Relaxed surfaces of Ba2Cd3O5 (Immm)

Miller indices refer to the conventional cell with roughly a = 3.5 Å, b = 4.6 Å, c = 20.1 Å. A slab's termination, or an adsorbate's site, needn't be the most stable one. Unless it was free, the lattice is the bulk crystal's, which may come from another functional.

A (103) slab (8 Ba, 12 Cd and 20 O atoms), relaxed in r2SCAN with the first 14 atoms held:
40
Lattice="4.5005 0 0 -2.2502 11.4526 0 0 0 28.2096" pbc="T T F"
O 0 3.832 12.301
O 0 8.05 12.516
Cd 2.25 8.05 12.516
O 2.25 0.816 12.731
Cd 0 5.787 13.348
O 2.25 5.81 13.36
Ba 2.25 3.103 13.955
Ba 2.25 11.297 14.254
O 2.25 8.59 14.849
Cd 0 8.613 14.861
O 0 2.13 15.479
O 0 6.349 15.693
Cd 2.25 6.349 15.693
O 0 10.568 15.908
Ba 0 3.268 8.019
O 0 0.485 8.601
Cd 2.25 0.453 8.65
O 2.25 2.624 9.164
O 0 5.313 9.258
O 0 9.799 9.446
Cd 2.25 9.761 9.505
Cd 0 7.445 9.847
O 2.25 7.608 10.178
Ba 2.25 4.967 10.682
Ba 0 1.552 11.186
Cd 0 10.241 11.759
O 2.25 10.354 11.757
O 2.25 4.046 16.452
Cd 0 4.159 16.451
Ba 2.25 1.395 17.024
Ba 2.25 9.433 17.528
O 2.25 6.792 18.032
Cd 0 6.955 18.363
Cd 2.25 4.638 18.705
O 0 4.6 18.764
O 0 0.323 19.046
O 0 9.086 18.952
Cd 0 2.494 19.56
O 2.25 2.462 19.609
Ba 0 11.132 20.19

A (110) slab (16 Ba, 24 Cd and 40 O atoms), relaxed in r2SCAN:
80
Lattice="5.7656 0 0 0 20.193 0 0 0 27.0525" pbc="T T F"
O 1.153 10.096 8.148
O 1.049 1.709 8.305
O 1.049 18.484 8.305
Cd 0.054 0 9.213
Cd 0.198 8.484 9.178
Cd 0.198 11.708 9.178
Cd 2.841 1.762 9.285
Ba 0.127 3.742 9.261
Ba 0.127 16.451 9.261
Cd 2.841 18.431 9.285
Ba 3.121 6.4 9.39
O 5.727 6.429 9.358
Ba 3.121 13.793 9.39
O 5.727 13.764 9.358
Cd 2.79 10.096 9.498
O 2.962 4.039 9.576
O 2.962 16.154 9.576
O 4.711 10.096 10.386
O 4.524 1.553 10.562
O 4.524 18.64 10.562
O 1.822 8.513 10.829
O 1.822 11.68 10.829
O 1.595 0 10.936
Cd 3.488 0 12.031
O 3.546 6.249 12.023
O 3.546 13.944 12.023
Cd 0.59 1.607 12.075
Ba 3.515 3.673 12.116
O 0.54 3.777 12.12
Ba 0.644 6.41 12.105
Cd 0.613 10.096 12.139
Ba 0.644 13.783 12.105
O 0.54 16.416 12.12
Ba 3.515 16.52 12.116
Cd 0.59 18.586 12.075
Cd 3.53 8.483 12.191
Cd 3.53 11.71 12.191
O 5.298 8.517 13.439
O 5.298 11.676 13.439
O 5.233 0 13.454
O 2.358 1.579 13.614
O 2.423 10.096 13.598
O 2.358 18.614 13.614
Cd 1.277 0 14.913
Cd 4.126 1.614 14.862
Ba 1.246 3.686 14.948
O 1.35 6.32 14.933
Ba 4.141 6.423 14.936
Ba 4.141 13.77 14.936
O 1.35 13.873 14.933
Ba 1.246 16.507 14.948
Cd 4.126 18.579 14.862
O 4.109 3.848 15.03
Cd 1.3 8.49 14.978
Cd 4.168 10.096 15.022
Cd 1.3 11.703 14.978
O 4.109 16.345 15.03
O 0.296 10.096 16.116
O 0.068 1.583 16.224
O 0.068 18.61 16.224
O 3.132 8.543 16.49
O 3.132 11.65 16.49
O 2.945 0 16.666
O 4.694 6.057 17.477
O 4.694 14.136 17.477
Cd 4.866 0 17.555
O 1.929 3.667 17.694
Ba 4.535 3.696 17.663
O 1.929 16.525 17.694
Ba 4.535 16.497 17.663
Ba 1.764 6.354 17.791
Cd 4.815 8.335 17.767
Cd 1.836 10.096 17.84
Cd 4.815 11.858 17.767
Ba 1.764 13.839 17.791
Cd 1.692 1.612 17.875
Cd 1.692 18.581 17.875
O 0.841 8.387 18.747
O 0.841 11.806 18.747
O 0.737 0 18.905

A (101) slab (6 Ba, 9 Cd and 15 O atoms), relaxed in r2SCAN with the first 10 atoms held:
30
Lattice="4.5005 0 0 -2.2502 10.256 0 0 0 25.8895" pbc="T T F"
O 0 1.236 11.448
Cd 2.25 1.261 11.452
O 2.25 3.444 11.842
Ba 2.25 5.998 12.298
O 0 9.623 12.945
Cd 2.25 9.623 12.945
Ba 0 2.992 13.592
O 0 5.545 14.047
Cd 0 7.729 14.437
O 2.25 7.754 14.442
O 0 1.607 7.979
Cd 2.25 1.891 7.963
O 2.25 4.036 8.554
Ba 2.25 6.424 8.668
Cd 0 0.005 9.486
O 2.25 0.024 9.491
Ba 0 3.558 9.869
O 0 6.253 10.019
O 2.25 8.302 10.821
Cd 0 8.375 10.763
Cd 2.25 0.615 15.126
O 0 0.688 15.069
O 2.25 2.736 15.871
Ba 2.25 5.432 16.02
O 0 8.966 16.399
Cd 2.25 8.985 16.403
Ba 0 2.565 17.221
O 0 4.954 17.336
Cd 0 7.099 17.927
O 2.25 7.383 17.91

A (105) slab (16 Ba, 24 Cd and 40 O atoms), relaxed in r2SCAN:
80
Lattice="9.001 0 0 -2.2502 13.5321 0 0 0 26.8462" pbc="T T F"
O 0.009 10.089 8.325
O 2.318 13.386 8.608
Ba 1.994 8.951 9.024
O 2.257 6.094 9.072
O 6.74 6.09 9.092
Ba 7.029 9.004 9.065
Cd -0.009 6.116 9.211
Cd 4.506 6.165 9.193
Ba 0.192 12.374 9.333
Cd 4.468 1.735 9.377
Ba 4.342 12.52 9.537
Cd 2.236 3.906 9.644
O 2.096 1.627 9.708
O 6.957 1.567 9.744
O 4.509 3.88 9.665
Cd 6.761 3.874 9.659
Cd 0.027 1.718 9.827
O -0.011 4.011 9.796
O 0.018 7.866 10.532
O 4.476 7.93 10.467
O 2.313 10.941 10.735
O 6.658 11.031 10.653
Ba 2.277 6.624 11.877
Ba 6.732 6.611 11.879
O 2.259 3.873 11.998
Cd 4.493 3.855 12.027
O 6.739 3.852 12.012
Cd 0.006 3.896 12.099
Ba 4.498 9.922 12.099
Ba 0.02 9.967 12.133
Cd 2.267 1.5 12.151
O 4.498 1.544 12.23
Cd 6.745 1.521 12.188
O 0.005 12.692 12.204
Cd 2.24 12.685 12.244
O 4.479 12.742 12.206
Cd 6.749 12.678 12.185
O 0.014 1.557 12.302
O 4.52 5.633 13.355
O 6.777 8.604 13.391
O -0.026 5.597 13.455
O 2.231 8.568 13.491
O 6.736 12.644 14.544
O 2.272 1.459 14.641
Cd 4.511 1.516 14.602
O 6.745 1.509 14.642
O 2.253 12.657 14.616
Cd 0.001 1.523 14.662
Ba 6.73 4.234 14.713
Ba 2.253 4.279 14.747
Cd 6.744 10.305 14.747
Cd 0.006 12.679 14.658
Cd 4.484 12.701 14.695
O 0.011 10.349 14.834
Cd 2.258 10.346 14.819
O 4.492 10.328 14.848
Ba 0.019 7.59 14.967
Ba 4.474 7.577 14.969
O 4.438 3.26 16.111
O 0.093 3.17 16.193
O 6.733 6.335 16.314
O 2.275 6.271 16.379
Cd 6.724 12.483 17.019
O 6.762 10.19 17.05
O -0.206 12.634 17.102
O 4.655 12.574 17.139
Cd -0.01 10.327 17.187
O 2.242 10.321 17.181
Cd 4.515 10.295 17.202
Ba 2.409 1.681 17.31
Ba 6.559 1.827 17.514
Cd 2.283 12.466 17.469
Cd 6.76 8.085 17.636
Cd 2.245 8.036 17.653
Ba -0.278 5.197 17.781
Ba 4.756 5.25 17.823
O 0.011 8.111 17.754
O 4.494 8.107 17.774
O 4.433 0.815 18.238
O 6.741 4.112 18.521
